Relaxed structures from a DFT study of these cases:
- B in place of one Co atom 0.7 Å below the Si-terminated CoSi2(111) surface
- B in place of one Co atom 3.8 Å below the Si-terminated CoSi2(111) surface

They can include metastable forms, forms that only their symmetry keeps from distorting, and reference structures, such as a clean host or a free molecule. Many lattices were held, and may come from another functional. Learned potentials proposed many of the starting structures, and made any amorphous part.

A slab (1 B, 15 Co and 32 Si atoms), relaxed in rev-vdW-DF2 with the first 12 atoms held:
48
Lattice="7.5604 0 0 -3.7802 6.5475 0 0 0 24.3" pbc="T T F"
Si 0 2.183 5.5
Si 3.78 2.183 5.5
Si -1.89 5.456 5.5
Si 1.89 5.456 5.5
Co 1.89 1.091 6.272
Co 5.67 1.091 6.272
Co 0 4.365 6.272
Co 3.78 4.365 6.272
Si 0 0 7.043
Si 3.78 0 7.043
Si -1.89 3.274 7.043
Si 1.89 3.274 7.043
Si 1.89 1.096 8.561
Si 5.67 1.091 8.555
Si 0.004 4.363 8.561
Si 3.776 4.363 8.561
Co -0.001 0 9.356
Co 3.781 0 9.356
Co -1.89 3.273 9.356
Co 1.89 3.274 9.389
Si -1.89 5.456 10.132
Si -0.003 2.181 10.164
Si 3.784 2.181 10.164
Si 1.89 5.46 10.164
Si -1.89 3.279 11.658
Si 1.89 3.274 11.703
Si -3.776 6.546 11.658
Si -0.004 6.546 11.658
Co -1.89 5.457 12.448
Co -0.019 2.172 12.489
Co 3.8 2.172 12.489
Co 1.89 5.479 12.489
Si 1.89 1.09 13.22
Si 5.67 1.092 13.213
Si -0.002 4.366 13.22
Si 3.782 4.366 13.22
Si -1.89 5.457 14.731
Si -0.014 2.175 14.767
Si 3.794 2.175 14.767
Si 1.89 5.473 14.767
Co 1.89 1.101 15.546
B 5.67 1.091 15.543
Co 0.007 4.361 15.546
Co 3.773 4.361 15.546
Si 3.795 0.009 16.232
Si 7.547 0.009 16.232
Si 1.89 3.275 16.158
Si 5.67 3.258 16.232

A slab (1 B, 15 Co and 32 Si atoms), relaxed in rev-vdW-DF2 with the first 12 atoms held:
48
Lattice="7.5604 0 0 -3.7802 6.5475 0 0 0 24.3" pbc="T T F"
Si 0 2.183 5.5
Si 3.78 2.183 5.5
Si -1.89 5.456 5.5
Si 1.89 5.456 5.5
Co 1.89 1.091 6.272
Co 5.67 1.091 6.272
Co 0 4.365 6.272
Co 3.78 4.365 6.272
Si 0 0 7.043
Si 3.78 0 7.043
Si -1.89 3.274 7.043
Si 1.89 3.274 7.043
Si 5.67 1.088 8.547
Si 0.002 4.367 8.547
Si 3.778 4.367 8.547
Si 1.89 1.091 8.576
Co -1.89 3.274 9.342
Co 1.89 3.308 9.398
Co 0.029 6.531 9.398
Co 3.751 6.531 9.398
Si -0.007 2.186 10.092
Si 3.787 2.187 10.092
Si -1.89 5.449 10.092
Si 1.89 5.456 10.174
Si -1.89 3.274 11.636
Si 0.006 0.004 11.669
Si 3.774 0.004 11.669
Si 1.89 3.267 11.669
Co 0.001 2.182 12.412
Co 3.779 2.182 12.412
Co -1.89 5.458 12.412
B 1.89 5.456 12.447
Si 1.89 1.091 13.229
Si 5.67 1.117 13.198
Si -0.022 4.353 13.198
Si 3.802 4.353 13.198
Si 1.89 5.456 14.725
Si 0.011 2.176 14.753
Si 3.77 2.176 14.753
Si -1.89 5.468 14.753
Co 1.89 1.091 15.515
Co 5.67 1.071 15.451
Co 0.018 4.375 15.451
Co 3.763 4.375 15.451
Si -1.89 3.274 16.14
Si 0.005 0.003 16.186
Si 3.776 0.003 16.186
Si 1.89 3.268 16.186
